Relaxed structures from a DFT study of these cases:
- H2 adsorbed on hydroxylated monoclinic ZrO2(-111), with 4.5 bridging OH per nm², carrying the product of O-H* + Ru(tmm)(CO)3 → O-Ru(CO)3(tmm·H)*
- the reaction Ru(CO)3(tmm·H)* + H2 → Ru(CO)2(tmm·H)(H2)* + CO on hydroxylated monoclinic ZrO2(-111), with 4.5 bridging OH per nm², carrying the product of O-H* + Ru(tmm)(CO)3 → O-Ru(CO)3(tmm·H)*
- the reaction Ru(CO)3(tmm·H)* + H2 → RuH(CO)3* + tmm·H2 on hydroxylated monoclinic ZrO2(-111), with 4.5 bridging OH per nm², carrying the product of O-H* + Ru(tmm)(CO)3 → O-Ru(CO)3(tmm·H)*
- the reaction Ru(CO)3(tmm·H)* + H2 → RuH(CO)3(tmm·H)* + H* (with that H on an atom that held the fragment) on hydroxylated monoclinic ZrO2(-111), with 4.5 bridging OH per nm², carrying the product of O-H* + Ru(tmm)(CO)3 → O-Ru(CO)3(tmm·H)*

They can include metastable forms and reference structures, such as a clean host or a free molecule. Learned potentials proposed many of the starting structures, and made any amorphous part.

A slab (C7H18O81RuZr36), relaxed in r2SCAN+rVV10 with the first 45 atoms held:
143
Lattice="11.9703 0 0 -4.9808 11.1149 0 0 0 30" pbc="T T F"
H 0.136 2.003 6.001
H 6.455 5.707 6.001
H 0.808 9.414 6
H 7.439 2.71 6.131
H 1.79 6.416 6.131
H -3.862 10.115 6.135
O -0.314 2.757 6.399
O 6.005 6.461 6.4
O 0.357 10.167 6.4
O 7.946 3.331 6.665
O 2.297 7.037 6.664
O -3.355 10.739 6.665
O 10.665 0.424 7.316
O 5.014 4.129 7.315
O -0.636 7.834 7.316
O 4.15 0.677 7.63
O 8.146 0.699 7.563
Zr 9.684 2.355 7.648
O -1.501 4.382 7.631
O 2.496 4.404 7.561
Zr 4.033 6.059 7.648
O -3.154 8.109 7.562
O 4.819 8.087 7.63
Zr -1.617 9.764 7.648
Zr 3.741 2.632 8.046
Zr -1.91 6.337 8.046
Zr 4.411 10.042 8.046
Zr 6.226 0.108 8.101
Zr 0.575 3.813 8.1
Zr 6.894 7.518 8.101
O 1.75 2.014 8.175
O 8.07 5.719 8.178
O 2.42 9.424 8.178
Zr 0.501 0.4 8.405
Zr 6.821 4.106 8.405
Zr 1.17 7.811 8.405
O 5.89 2.14 8.743
O 0.24 5.845 8.743
O 6.559 9.55 8.743
O -0.659 2.231 9.026
O 5.661 5.936 9.027
O 0.01 9.641 9.027
O 8.57 3.07 9.241
O 2.919 6.775 9.241
O -2.731 10.48 9.24
O 3.791 2.997 9.999
O -1.85 6.73 9.994
O 4.461 10.431 9.974
O 6.677 0.203 10.305
O 1.038 3.89 10.334
O 7.349 7.582 10.304
O 0.247 0.327 10.541
O 6.566 4.023 10.547
O 0.911 7.718 10.54
Zr 5.552 2.028 10.848
Zr 6.237 9.436 10.838
Zr -0.098 5.742 10.86
O 4.243 0.46 11.047
O -1.401 4.177 11.02
O 4.921 7.87 11.037
Zr 0.401 9.739 11.127
Zr -0.278 2.336 11.176
Zr 6.044 6.038 11.167
Zr 2.975 7.247 11.249
Zr 8.62 3.568 11.257
Zr -2.693 10.939 11.291
O 9.737 1.748 11.407
O 4.081 5.417 11.401
O -1.534 9.137 11.446
Zr 8.428 0.175 11.564
Zr 2.773 3.852 11.607
Zr -2.878 7.584 11.598
O 2.465 9.279 11.849
O 1.784 1.842 11.93
O 8.114 5.597 11.897
O -4 9.392 12.036
O 7.299 2.005 12.111
O 1.65 5.691 12.123
O 5.214 10.361 12.394
O 4.552 2.889 12.466
O -1.099 6.612 12.469
O 0.501 10.274 13.143
O -0.227 2.825 13.204
O 6.076 6.434 13.192
O 8.98 3.673 13.395
O 3.347 7.354 13.384
O -2.356 11.006 13.513
O 8.102 0.045 13.669
O 2.435 3.736 13.718
O -3.164 7.497 13.724
Zr 7.837 5.494 14.033
Zr 2.242 9.17 13.992
Zr 1.512 1.751 14.063
O 0.93 7.608 14.224
Zr 7.799 2.1 14.318
Zr 2.1 5.784 14.327
Zr 5.241 10.659 14.342
O 0.252 0.172 14.396
Zr 4.595 3.251 14.409
O 6.598 3.888 14.356
Zr -1.056 7.028 14.415
O 6.344 8.823 14.515
Zr -3.615 9.445 14.512
Zr -0.539 10.96 14.677
O 5.87 1.483 14.843
O 9.831 1.533 14.768
Zr -1.352 3.566 14.786
O 4.173 5.197 14.821
Zr 4.958 7.244 14.757
O 0.184 5.236 14.886
O -1.421 9.044 15.004
O 3.328 1.7 15.132
O -2.317 5.485 15.094
O 3.96 9.186 15.142
O 1.156 9.959 15.712
O 0.378 2.612 15.795
O 6.747 6.392 15.771
O 8.704 3.152 16.047
O 2.971 6.852 16.02
H 0.886 3.293 16.249
H 7.255 7.116 16.168
H 1.673 10.594 16.218
H 8.253 3.911 16.434
H 2.517 7.619 16.388
O -3.743 9.43 16.438
H 11.301 0.271 16.806
H 5.714 9.692 16.897
O 4.26 0.124 17.399
C 5.9 10.61 17.451
O -1.715 6.88 17.698
C -1.579 10.566 17.757
H 4.945 10.979 17.843
C -2.253 7.849 17.968
H 0.712 1.158 18.414
Ru -3.049 9.545 18.355
C 6.784 10.357 18.628
H 6.251 8.283 18.755
C 0.694 0.254 19.012
C 6.853 9.066 19.202
H 1.01 0.363 20.042
C -2.423 9.521 20.133
H 7.054 8.945 20.259
O -2.028 9.487 21.208

A slab (C6H20O80RuZr36), relaxed in r2SCAN+rVV10 with the first 45 atoms held:
143
Lattice="11.9703 0 0 -4.9808 11.1149 0 0 0 30" pbc="T T F"
H 0.136 2.003 6.001
H 6.455 5.707 6.001
H 0.808 9.414 6
H 7.439 2.71 6.131
H 1.79 6.416 6.131
H -3.862 10.115 6.135
O -0.314 2.757 6.399
O 6.005 6.461 6.4
O 0.357 10.167 6.4
O 7.946 3.331 6.665
O 2.297 7.037 6.664
O -3.355 10.739 6.665
O 10.665 0.424 7.316
O 5.014 4.129 7.315
O -0.636 7.834 7.316
O 4.15 0.677 7.63
O 8.146 0.699 7.563
Zr 9.684 2.355 7.648
O -1.501 4.382 7.631
O 2.496 4.404 7.561
Zr 4.033 6.059 7.648
O -3.154 8.109 7.562
O 4.819 8.087 7.63
Zr -1.617 9.764 7.648
Zr 3.741 2.632 8.046
Zr -1.91 6.337 8.046
Zr 4.411 10.042 8.046
Zr 6.226 0.108 8.101
Zr 0.575 3.813 8.1
Zr 6.894 7.518 8.101
O 1.75 2.014 8.175
O 8.07 5.719 8.178
O 2.42 9.424 8.178
Zr 0.501 0.4 8.405
Zr 6.821 4.106 8.405
Zr 1.17 7.811 8.405
O 5.89 2.14 8.743
O 0.24 5.845 8.743
O 6.559 9.55 8.743
O -0.659 2.231 9.026
O 5.661 5.936 9.027
O 0.01 9.641 9.027
O 8.57 3.07 9.241
O 2.919 6.775 9.241
O -2.731 10.48 9.24
O 3.79 2.993 10.001
O -1.849 6.728 9.991
O 4.459 10.43 9.974
O 6.676 0.205 10.307
O 1.04 3.888 10.334
O 7.347 7.581 10.302
O 0.248 0.328 10.54
O 6.566 4.022 10.546
O 0.911 7.717 10.541
Zr 5.552 2.029 10.849
Zr 6.235 9.437 10.838
Zr -0.095 5.739 10.858
O -1.4 4.177 11.021
O 4.922 7.871 11.044
O 4.244 0.46 11.052
Zr 0.4 9.74 11.132
Zr -0.278 2.336 11.177
Zr 6.043 6.036 11.167
Zr 2.974 7.247 11.249
Zr 8.621 3.571 11.258
Zr -2.692 10.939 11.292
O 9.735 1.753 11.406
O 4.079 5.415 11.397
O -1.534 9.135 11.446
Zr 8.428 0.179 11.564
Zr 2.774 3.85 11.609
Zr -2.88 7.582 11.589
O 2.465 9.281 11.849
O 1.784 1.839 11.933
O 8.113 5.595 11.895
O -4 9.393 12.031
O 7.301 2.01 12.116
O 1.651 5.689 12.124
O 5.217 10.379 12.387
O 4.556 2.892 12.469
O -1.102 6.606 12.463
O -0.229 2.818 13.208
O 6.071 6.412 13.192
O 0.495 10.268 13.151
O 8.982 3.684 13.403
O 3.345 7.353 13.383
O -2.359 11.003 13.519
O 8.102 0.044 13.668
O 2.434 3.732 13.72
O -3.168 7.487 13.708
Zr 7.835 5.498 14.038
Zr 2.24 9.17 13.992
Zr 1.512 1.746 14.066
O 0.928 7.605 14.219
Zr 7.8 2.1 14.322
Zr 2.099 5.782 14.326
Zr 5.238 10.657 14.338
O 0.254 0.166 14.425
Zr 4.596 3.248 14.413
O 6.601 3.887 14.377
Zr -1.059 7.03 14.404
O 6.327 8.818 14.448
Zr -3.627 9.427 14.498
Zr -0.544 10.957 14.692
O 5.87 1.478 14.846
O 9.83 1.535 14.765
Zr -1.35 3.567 14.79
O 4.171 5.195 14.823
Zr 4.958 7.244 14.753
O 0.181 5.235 14.885
O -1.436 9.034 15.002
O 3.329 1.698 15.137
O -2.316 5.5 15.125
O 3.961 9.186 15.145
O 1.162 9.948 15.708
O 0.379 2.612 15.796
O 6.754 6.427 15.766
O 2.966 6.853 16.019
O 8.713 3.15 16.053
H 7.253 7.178 16.13
H 1.673 10.567 16.239
H 0.89 3.287 16.255
H 8.259 3.91 16.436
H 2.513 7.621 16.384
O -3.82 9.288 16.412
H 11.411 0.155 16.749
H 5.495 9.745 16.992
O -0.823 11.005 17.338
C 5.901 10.638 17.466
C -1.634 10.278 17.712
H -2.282 7.832 17.806
H 10.046 0.111 17.864
H -2.997 7.544 18.098
H 0.943 0.959 18.32
Ru -3.137 9.353 18.323
C 6.782 10.296 18.622
H 6.023 8.308 18.827
C 0.842 0.086 18.957
C 6.712 9.04 19.233
H 1.118 0.246 19.992
C -2.477 9.247 20.07
H 6.985 8.905 20.272
O -2.057 9.182 21.137
